Relaxed structures: LiMgFeO3

In LiMgFeO3, one Fe atom in 8 was replaced by Mn, Co or Sn. All runs used one cell of 48 atoms, in which the atoms and the lattice relaxed.

LiMgFeO3 (C2), spin-polarized, relaxed in r2SCAN:
{"group": "C2", "cell": {"a": 5.038, "b": 8.942, "c": 2.961, "beta": 125.98}, "sites": [["Fe", "2a", 0, 0.343, 0], ["Li", "2a", 0, 0.0014, 0], ["Mg", "2a", 0, 0.6685, 0], ["O", "2b", 0, 0.1884, 0.5], ["O", "2b", 0, 0.5023, 0.5], ["O", "2b", 0, 0.8324, 0.5]]}

LiMgFeO3 (C2), spin-polarized, relaxed in PBEsol:
{"group": "C2", "cell": {"a": 5.024, "b": 8.937, "c": 2.963, "beta": 126.09}, "sites": [["Fe", "2a", 0, 0.343, 0], ["Li", "2a", 0, 0.0005, 0], ["Mg", "2a", 0, 0.6683, 0], ["O", "2b", 0, 0.1891, 0.5], ["O", "2b", 0, 0.5025, 0.5], ["O", "2b", 0, 0.8327, 0.5]]}

Mn substituting for Fe in LiMgFeO3 (C2), 1 in 8, spin-polarized, relaxed in r2SCAN:
48
Lattice="-1.475 -6.1548 -4.4566 1.475 6.1548 -4.4566 7.3789 -2.0525 -4.4566" pbc="T T T"
O 5.913 -2.055 -11.878
O 4.436 -0.017 -10.577
O 7.37 0.015 -10.577
Mg 4.433 -2.056 -10.418
O 5.903 -6.133 -8.941
Li 5.859 -4.104 -8.89
O 2.904 -2.05 -8.899
O 5.898 -2.064 -8.939
Li 2.94 0.017 -8.917
Li 5.903 -0.001 -8.938
O 5.908 2.062 -8.939
Fe 4.428 -6.155 -7.507
Mn 1.476 -2.052 -7.537
Fe 4.423 -2.046 -7.513
Fe 7.383 2.044 -7.513
Fe 1.477 2.053 -7.515
Fe 4.427 2.056 -7.511
O 1.476 -4.181 -7.423
O 4.418 -4.101 -7.421
O 4.426 -0.001 -7.422
O 7.38 0 -7.422
O 1.476 0.077 -7.423
O 0.072 -2.053 -6.192
O 2.88 -2.051 -6.192
O 5.889 -2.054 -6.127
O 2.965 2.06 -6.121
O 5.917 2.052 -6.127
Mg 0.01 -4.113 -5.97
Mg 2.943 -4.116 -5.97
Mg 5.898 -4.1 -5.962
Mg 0.009 0.012 -5.97
Mg 2.942 0.01 -5.97
Mg 5.903 -0.001 -5.962
Mg 2.951 4.103 -5.972
Li -1.448 -6.134 -4.461
O 1.486 -4.091 -4.483
Li 1.476 -2.052 -4.48
O 1.466 -0.013 -4.483
O 4.428 -0.023 -4.485
Li 1.487 2.034 -4.46
Li 4.4 2.031 -4.461
Li 4.471 -2.052 -4.433
O 1.523 4.101 -4.443
Fe 0 -0.005 -3.055
Fe 2.95 -0.002 -3.058
O 2.958 -2.063 -2.955
O -0.006 -2.04 -2.955
O 1.462 -0.009 -1.664

Mn substituting for Fe in LiMgFeO3 (C2), 1 in 8, spin-polarized, relaxed in PBEsol:
48
Lattice="-1.4777 -6.0963 -4.4569 1.4777 6.0963 -4.4569 7.396 -2.0339 -4.4569" pbc="T T T"
O 5.923 -2.039 -11.877
O 4.435 -0.008 -10.584
O 7.398 0.005 -10.584
Mg 4.443 -2.035 -10.408
O 5.923 -6.082 -8.939
Li 5.864 -4.065 -8.879
O 2.887 -2.031 -8.887
O 5.926 -2.046 -8.944
Li 2.949 0.011 -8.925
Li 5.916 -0.001 -8.928
O 5.907 2.043 -8.944
Fe 4.439 -6.098 -7.5
Mn 1.48 -2.033 -7.538
Fe 4.437 -2.029 -7.515
Fe 7.383 -2.03 -7.51
Fe 1.483 2.036 -7.532
Fe 4.449 2.028 -7.51
Fe 7.396 2.026 -7.515
O 1.482 -4.051 -7.431
O 4.432 -4.06 -7.42
O 1.477 -0.014 -7.431
O 4.44 -0.01 -7.423
O 7.393 0.007 -7.423
O 0.096 -2.033 -6.204
O 2.863 -2.032 -6.204
O 5.921 -2.037 -6.112
O 2.96 2.031 -6.141
O 5.912 2.034 -6.112
Mg 0.008 -4.068 -5.97
Mg 2.949 -4.07 -5.964
Mg 5.912 -4.064 -5.951
Mg 0.01 0.005 -5.964
Mg 2.951 0.003 -5.97
Mg 5.916 -0.001 -5.953
Mg 2.957 4.064 -5.975
Li -1.463 -6.083 -4.465
O 1.481 -4.061 -4.482
Li 1.48 -2.033 -4.474
O 1.478 -0.004 -4.482
O 4.432 -0.017 -4.483
Li 1.488 2.02 -4.468
Li 4.422 2.018 -4.465
Li 4.491 -2.034 -4.422
O 1.55 4.062 -4.43
Fe 2.954 -0.005 -3.075
O -0.007 -2.028 -2.955
O 2.966 -2.037 -2.955
O 1.477 0.001 -1.684

Co substituting for Fe in LiMgFeO3 (C2), 1 in 8, spin-polarized, relaxed in r2SCAN:
48
Lattice="-1.4805 -6.0962 -4.4713 1.4805 6.0962 -4.4713 7.4063 -2.033 -4.4713" pbc="T T T"
O 5.923 -2.026 -11.914
O 7.417 -0.01 -10.634
Mg 4.449 -2.032 -10.447
O 5.93 -6.106 -8.959
Li 5.929 -4.062 -8.966
O 2.981 -2.033 -8.969
O 5.93 -2.029 -8.961
Li 2.965 -0.007 -8.96
O 5.92 2.028 -8.961
Li 5.925 -0.001 -8.943
Co 1.481 -2.032 -7.554
Fe 4.444 -6.097 -7.539
Fe 4.426 -2.034 -7.535
Fe 7.399 -2.03 -7.539
Fe 1.483 2.049 -7.541
Fe 4.45 2.028 -7.539
Fe 7.423 2.032 -7.535
O 4.446 -4.072 -7.443
O 1.481 -4.007 -7.446
O 1.482 -0.057 -7.446
O 4.444 0.004 -7.443
O 7.406 -0.006 -7.443
O 2.953 -6.088 -6.163
O 5.929 -2.033 -6.156
O 2.953 2.026 -6.163
O 5.921 2.032 -6.156
O -0.024 -2.032 -6.137
O 2.987 -2.033 -6.137
Mg 0 -4.055 -5.977
Mg 2.962 -4.054 -5.975
Mg 5.92 -4.066 -5.976
Mg 0.001 -0.01 -5.975
Mg 2.963 -0.01 -5.977
Mg 5.925 -0.001 -5.977
Mg 2.962 4.064 -5.958
O 1.474 -4.071 -4.489
Li 1.481 -2.032 -4.51
Li 4.44 -2.036 -4.495
Li 7.397 -2.041 -4.484
O 1.489 0.006 -4.489
O 4.439 0.008 -4.488
Li 1.478 2.039 -4.489
Li 4.453 2.039 -4.484
O 1.462 4.065 -4.498
Fe 2.96 -0.018 -3.07
O 0.002 -2.037 -2.97
O 2.961 -2.028 -2.97
O 1.491 0.006 -1.692

Co substituting for Fe in LiMgFeO3 (C2), 1 in 8, spin-polarized, relaxed in PBEsol:
48
Lattice="-1.4788 -6.0796 -4.4636 1.4788 6.0796 -4.4636 7.4016 -2.0284 -4.4636" pbc="T T T"
O 5.92 -2.014 -11.898
O 7.413 -0.009 -10.622
Mg 4.448 -2.027 -10.432
O 2.987 -2.029 -8.954
O 5.928 -6.09 -8.945
Li 5.928 -4.053 -8.943
Li 2.963 -4.048 -8.922
O 5.923 -2.024 -8.944
Li 2.959 -0.004 -8.932
Li 5.921 -0.001 -8.915
O 5.919 2.021 -8.944
Co 1.481 -2.027 -7.553
Fe 4.442 -6.081 -7.527
Fe 4.416 -2.026 -7.524
Fe 7.394 -2.03 -7.526
Fe 1.481 2.031 -7.527
Fe 4.448 2.028 -7.526
Fe 7.426 2.023 -7.524
O 4.443 -4.068 -7.435
O 1.477 -4.028 -7.43
O 1.485 -0.026 -7.43
O 4.442 0.008 -7.434
O 7.4 -0.011 -7.434
O 2.95 -6.074 -6.159
O 5.916 -2.029 -6.156
O 2.953 2.025 -6.154
O 5.925 2.026 -6.156
O -0.029 -2.027 -6.133
O 2.991 -2.027 -6.133
Mg 5.914 -4.056 -5.968
Mg 0.003 -4.045 -5.968
Mg 2.957 -4.043 -5.968
Mg 0.004 -0.011 -5.968
Mg 2.959 -0.009 -5.968
Mg 5.921 -0.001 -5.968
Mg 2.959 4.053 -5.947
O 1.473 -4.055 -4.479
Li 1.481 -2.027 -4.489
Li 4.435 -2.029 -4.48
O 1.489 0.001 -4.479
O 4.435 0.008 -4.481
Li 1.481 2.03 -4.468
O 1.453 4.054 -4.49
Li 1.477 6.074 -4.458
Fe 2.959 -0.006 -3.064
O 0.002 -2.032 -2.968
O 2.959 -2.022 -2.968
O 1.487 0.001 -1.691

Sn substituting for Fe in LiMgFeO3 (C2), 1 in 8, spin-polarized, relaxed in r2SCAN:
48
Lattice="-1.4921 -6.1423 -4.4928 1.4921 6.1423 -4.4928 7.4631 -2.0481 -4.4928" pbc="T T T"
O 5.97 -2.049 -11.963
O 4.481 -0.011 -10.674
O 7.46 0.01 -10.674
Mg 4.489 -2.051 -10.495
Mg 7.445 -2.026 -10.484
O 5.961 -6.139 -9.001
Li 5.97 -4.092 -8.99
O 2.965 -2.042 -9.036
O 6.004 -2.047 -9.015
Li 3.043 0.029 -9.04
Li 5.97 0 -8.995
O 5.937 2.046 -9.015
Fe 4.478 -6.143 -7.566
Sn 1.493 -2.048 -7.589
Fe 4.541 -2.047 -7.566
Fe 7.461 -2.033 -7.573
Fe 4.48 2.032 -7.573
Fe 7.4 2.046 -7.566
Fe 1.489 2.086 -7.581
O 1.495 -4.108 -7.458
O 4.479 -4.095 -7.47
O 1.49 0.013 -7.458
O 4.48 -0.002 -7.469
O 7.461 0.001 -7.469
O 0.009 -2.052 -6.155
O 6.022 -2.05 -6.152
O 2.977 -2.043 -6.155
O 5.919 2.05 -6.152
O 2.982 2.055 -6.202
Mg 2.985 4.095 -6.067
Mg -0.02 -4.124 -5.985
Mg 3.003 -4.117 -5.991
Mg 5.96 -4.092 -6.002
Mg 3.006 0.028 -5.985
Mg 5.97 0 -6.003
Li 7.38 -2.021 -4.551
Li 4.56 2.02 -4.551
O 1.492 -4.101 -4.514
Li 4.479 -2.051 -4.498
Li 1.493 -2.048 -4.494
O 1.493 0.006 -4.514
O 4.488 -0.004 -4.508
Li 1.435 2.018 -4.548
O 1.512 4.089 -4.543
Fe 2.988 -0.039 -3.088
O -0.005 -2.051 -2.993
O 2.991 -2.044 -2.993
O 1.496 -0.008 -1.709

Sn substituting for Fe in LiMgFeO3 (C2), 1 in 8, spin-polarized, relaxed in PBEsol:
48
Lattice="-1.4908 -6.1311 -4.4902 1.4908 6.1311 -4.4902 7.4565 -2.0443 -4.4902" pbc="T T T"
O 5.963 -2.053 -11.96
O 4.474 -0.01 -10.666
O 7.456 0.009 -10.666
Mg 4.479 -2.045 -10.494
Mg 7.437 -2.02 -10.478
O 5.958 -6.129 -8.999
Li 5.969 -4.089 -8.981
O 2.974 -2.041 -9.031
O 5.973 -2.041 -9.009
Li 3.037 0.032 -9.028
Li 5.965 0 -8.994
O 5.957 2.04 -9.009
Fe 4.474 -6.132 -7.566
Sn 1.491 -2.044 -7.583
Fe 4.565 -2.043 -7.563
Fe 4.462 2.024 -7.571
Fe 7.365 2.042 -7.563
Fe 1.485 2.093 -7.573
O 1.494 -4.107 -7.46
O 4.476 -4.079 -7.47
O 1.489 0.02 -7.46
O 4.477 -0.005 -7.467
O 7.454 0.004 -7.467
O -0.009 -2.047 -6.153
O 2.991 -2.041 -6.153
O 5.994 -2.044 -6.158
O 5.936 2.043 -6.158
O 2.976 2.053 -6.198
Mg 2.982 4.087 -6.065
Mg -0.017 -4.117 -5.98
Mg 3.002 -4.112 -5.988
Mg 5.96 -4.087 -6.004
Mg 3 0.03 -5.98
Mg 5.965 0 -5.992
O 1.492 -4.089 -4.516
Li 1.491 -2.044 -4.476
Li 4.47 -2.043 -4.491
Li 7.384 -2.013 -4.528
O 1.491 0.001 -4.516
O 4.481 -0.003 -4.508
Li 1.436 2.011 -4.538
Li 4.546 2.012 -4.528
O 1.499 4.085 -4.541
Fe 0.011 0.019 -3.081
Fe 2.989 -0.049 -3.083
O -0.008 -2.041 -2.995
O 2.991 -2.047 -2.995
O 1.498 -0.01 -1.708
